Relaxed point defects in PClZn2 (I-42d)

Each is one defect in a periodic cell, named by the atoms that it adds and removes. Nearby atoms may have rearranged, and its site needn't be the most stable one. Unless it was free, the lattice is the bulk crystal's, which may come from another functional.

Zn in place of one P atom (Cl12P11Zn25, charge -2, atomic moments summing to 0.5 μB), relaxed in r2SCAN:
48
Lattice="2.7657 -8.297 -5.7217 2.7657 8.297 -5.7217 8.297 -2.7657 5.7217" pbc="T T T"
P 5.605 -2.488 -8.761
P 5.609 2.601 -8.566
Cl 8.571 -0.151 -8.267
Zn 4.162 -3.528 -7.352
Zn 7.077 -1.883 -7.183
Zn 4.073 1.715 -7.138
Zn 3.595 -7.412 -6.085
Cl 5.668 -4.989 -5.988
P 8.271 2.694 -5.727
P 2.757 2.82 -5.665
P 8.419 -2.76 -5.627
Cl 11.042 -0.015 -5.624
Cl 5.716 5.367 -5.59
Cl 5.368 0.063 -5.495
Zn 2.914 7.065 -4.977
Zn 7.161 -4.142 -4.333
Zn 3.633 -1.334 -4.247
Zn 9.395 -1.344 -4.159
Zn 7.099 1.419 -4.24
Zn 3.92 4.162 -4.211
Zn 3.968 -7.482 -3.781
Cl 10.946 2.468 -3.096
P 8.224 -5.499 -2.86
Cl 5.392 -2.728 -2.859
Cl 5.564 2.866 -2.903
P 2.364 -0.132 -2.759
P 8.178 0.01 -2.81
P 8.439 5.43 -2.768
Cl 10.924 -2.657 -2.675
Zn 6.648 -1.017 -1.505
Zn 4.118 -4.485 -1.407
Zn 9.582 -4.357 -1.431
Zn 6.968 4.377 -1.377
Zn 6.993 -6.647 -1.338
Zn 9.531 1.043 -1.312
Zn 3.257 0.716 -0.761
P 11.015 -5.515 -0.068
Cl 8.162 2.696 -0.086
Cl 8.182 -2.747 -0.033
P 5.302 0.027 -0.007
Zn 10.234 -7.254 1.175
Zn 6.491 1.448 1.336
Zn 6.609 -4.26 1.429
Zn 4.656 -1.576 1.428
Zn 9.963 -1.357 1.46
Cl 8.283 0.295 2.51
Zn 8.983 -4.118 4.108
Zn 7.192 -1.658 4.14

Zn in place of one P atom (Cl12P11Zn25, charge -4, atomic moments summing to 0.4 μB), relaxed in r2SCAN:
48
Lattice="2.7657 -8.297 -5.7217 2.7657 8.297 -5.7217 8.297 -2.7657 5.7217" pbc="T T T"
P 5.64 -2.699 -8.616
Cl 8.42 -0.095 -8.42
Zn 7.302 -1.973 -7.319
Zn 4.166 1.679 -7.172
Zn 4.306 -3.603 -7.043
Zn 10.674 -3.267 -6.365
Cl 5.704 -5.261 -5.795
P 8.146 2.648 -5.789
P 8.521 -2.776 -5.645
Cl 5.37 -0.002 -5.605
Cl 10.857 0.23 -5.556
Cl 5.587 5.378 -5.639
Zn 12.625 -2.234 -5.401
Zn 2.637 6.764 -4.893
Zn 3.75 -7.141 -4.497
Zn 7.374 -4.227 -4.382
Zn 7.01 1.323 -4.315
Zn 3.87 4.069 -4.248
Zn 3.636 -1.339 -4.13
Zn 9.275 -1.303 -4.137
Cl 10.914 2.618 -3.019
P 2.809 -5.633 -2.935
Cl 5.416 2.655 -2.948
P 8.214 5.443 -2.934
P 8.291 -5.551 -2.807
Cl 5.447 -2.717 -2.776
P 8.149 0.074 -2.781
P 2.487 -0.001 -2.707
Cl 10.847 -2.665 -2.537
Zn 4.06 1.056 -1.492
Zn 6.868 -6.656 -1.425
Zn 3.995 -4.45 -1.412
Zn 9.647 -4.395 -1.375
Zn 6.818 -1.1 -1.365
Zn 9.614 1.161 -1.423
Zn 0.966 -0.144 -0.86
P 11.066 0.043 -0.062
Cl 8.202 -2.773 -0.042
P 5.4 0.012 0.019
Cl 8.197 2.564 -0.005
P 11.022 -5.529 0.063
Zn 9.912 -7.014 1.424
Zn 4.387 -1.504 1.353
Zn 10.09 -1.353 1.408
Zn 6.583 1.387 1.402
Zn 6.402 -4.405 1.497
Cl 8.338 0.22 2.592
Zn 7.411 -2.002 3.611

Cl in place of one P atom (Cl33P31Zn64, charge +2), relaxed in r2SCAN:
128
Lattice="11.0626 11.0626 0 -11.0626 11.0626 0 0 11.0626 11.4434" pbc="T T T"
P 5.535 5.539 0.001
P 0.015 5.565 0.001
Cl 2.777 8.301 0
Cl 8.336 8.372 0.027
Cl -8.324 13.743 0.018
P -0.007 16.559 0.005
Zn -1.063 4.21 1.448
Zn -4.413 6.924 1.401
Zn 1.104 6.962 1.41
Zn -6.556 9.683 1.42
Zn -1.073 9.692 1.431
Zn 4.419 9.701 1.441
Zn -4.41 12.452 1.414
Zn 1.093 12.455 1.411
Zn 6.572 12.452 1.411
Zn -1.105 15.174 1.42
Zn 4.437 15.218 1.411
Zn -6.573 15.278 1.511
Zn -4.474 17.928 1.503
Zn 1.075 17.911 1.452
Zn -9.676 12.579 1.58
Zn -1.39 20.6 1.598
Cl -8.316 11.039 2.731
Cl 8.318 11.079 2.734
Cl -2.738 5.519 2.843
P 11.027 13.795 2.825
Cl 2.752 16.602 2.843
P 0.047 19.389 2.83
P -5.514 8.279 2.852
P 0.009 8.31 2.861
P 5.507 8.309 2.866
Cl -2.763 11.057 2.86
Cl 2.773 11.068 2.869
P -5.499 13.82 2.862
P 0.004 13.819 2.856
P 5.538 13.852 2.852
Cl -8.297 16.581 2.867
Cl -2.758 16.601 2.87
Zn -9.671 14.903 4.233
Zn -1.364 7.223 4.292
Zn -4.117 9.382 4.261
Zn 1.41 9.393 4.266
Zn -1.395 12.744 4.265
Zn 4.144 12.765 4.273
Zn -4.127 14.914 4.303
Zn 1.373 14.913 4.288
Zn 6.933 14.936 4.273
Zn -6.925 18.282 4.309
Zn -1.364 18.292 4.258
Zn 4.156 18.277 4.285
Zn 1.351 20.468 4.339
Zn -6.799 12.794 4.396
Zn -4.256 20.402 4.397
Zn -1.331 23.803 4.358
P -2.756 8.3 5.72
P 2.76 8.32 5.735
Cl -5.498 11.07 5.741
Cl 0.013 11.065 5.749
P -8.314 13.829 5.703
P -2.755 13.805 5.732
P 2.771 13.846 5.721
P 8.293 13.833 5.716
Cl -11.051 16.569 5.695
Cl -5.524 16.593 5.721
Cl -0.002 16.616 5.697
Cl 5.542 16.598 5.717
P -2.743 19.364 5.706
P 2.776 19.371 5.712
Cl -5.549 22.118 5.745
Cl 0.004 22.124 5.687
Zn -1.723 15.325 7.036
Zn -1.661 9.744 7.073
Zn 1.681 12.42 7.094
Zn -7.205 15.217 7.117
Zn 3.874 15.237 7.134
Zn -9.341 17.879 7.056
Zn -3.846 17.999 7.145
Zn 3.859 20.773 7.128
Zn -3.831 12.444 7.197
Zn 1.698 18.019 7.183
Zn 7.21 17.994 7.156
Zn -1.681 20.736 7.157
Zn -7.224 20.761 7.179
Zn -3.847 23.516 7.158
Zn 1.679 23.545 7.178
Zn -1.686 26.277 7.155
P 2.745 11.11 8.607
Cl -5.514 13.823 8.567
P -2.75 16.618 8.574
P 2.796 16.609 8.582
P 8.286 16.6 8.582
Cl -5.541 19.362 8.568
Cl 0.006 19.357 8.568
Cl 5.545 19.379 8.591
P -2.755 22.128 8.574
P 2.765 22.133 8.569
P 8.335 22.085 8.612
Cl -5.536 24.877 8.593
Cl -0.002 24.893 8.57
P 2.76 27.631 8.573
Cl 0.031 13.805 8.7
Cl -0.009 30.442 8.709
Zn -1.515 12.459 9.844
Zn -9.53 20.748 9.849
Zn -4.209 15.548 9.927
Zn -6.86 17.655 9.934
Zn 1.401 15.565 10.02
Zn -1.362 17.71 10
Zn 4.149 17.718 10.031
Zn -4.101 21.024 10.019
Zn 1.388 21.049 10.001
Zn 6.849 21.056 9.982
Zn -6.842 23.206 9.983
Zn -1.375 23.206 10.009
Zn 4.11 23.235 10.02
Zn 1.37 26.547 10.001
Zn -4.137 26.565 10.03
Zn -1.374 28.703 10.017
Cl -2.68 13.785 11.418
P -5.528 16.601 11.433
Cl -2.752 19.347 11.435
Cl -11.053 22.12 11.438
P -5.491 22.12 11.43
P 0.009 22.126 11.436
P 5.497 22.134 11.432
Cl -2.768 24.887 11.439
Cl 2.768 24.897 11.438
Cl 2.693 30.454 11.411
